Relaxed structures: MgSc2Co

Films of MgSc2Co with (110) faces were cut to different thicknesses. Each has the bulk's composition, and bare surfaces. Indices refer to the conventional cell of the ordered crystal (P4/mmm). The in-plane lattice was held at the bulk's, and all atoms relaxed.

The (110) surface of MgSc2Co (P4/mmm), 4.4 Å film, spin-polarized, relaxed in PBEsol:
8
Lattice="7.9718 0 0 0 4.3677 0 0 0 15.1958" pbc="T T F"
Sc 2.508 2.184 6.472
Sc 5.464 2.184 6.472
Mg 0 0 6.597
Co 3.986 0 6.808
Co 3.986 2.184 8.388
Mg 0 2.184 8.599
Sc 2.508 0 8.723
Sc 5.464 0 8.723

The (110) surface of MgSc2Co (P4/mmm), 6.6 Å film, spin-polarized, relaxed in PBEsol:
12
Lattice="7.9718 0 0 0 4.3677 0 0 0 17.3916" pbc="T T F"
Mg 0 0 6.53
Sc 2.54 2.184 6.457
Sc 5.431 2.184 6.457
Co 3.986 0 6.768
Sc 2.458 0 8.696
Sc 5.514 0 8.696
Mg 0 2.184 8.696
Co 3.986 2.184 8.696
Co 3.986 0 10.624
Mg 0 0 10.862
Sc 2.54 2.184 10.934
Sc 5.431 2.184 10.934

The (110) surface of MgSc2Co (P4/mmm), 8.8 Å film, spin-polarized, relaxed in PBEsol:
16
Lattice="7.9718 0 0 0 4.3677 0 0 0 19.5874" pbc="T T F"
Mg 0 0 6.544
Sc 2.54 2.184 6.457
Sc 5.432 2.184 6.457
Co 3.986 0 6.798
Sc 2.472 0 8.698
Sc 5.499 0 8.698
Mg 0 2.184 8.676
Co 3.986 2.184 8.656
Mg 0 0 10.912
Co 3.986 0 10.931
Sc 2.472 2.184 10.889
Sc 5.499 2.184 10.889
Co 3.986 2.184 12.79
Mg 0 2.184 13.044
Sc 2.54 0 13.131
Sc 5.432 0 13.131
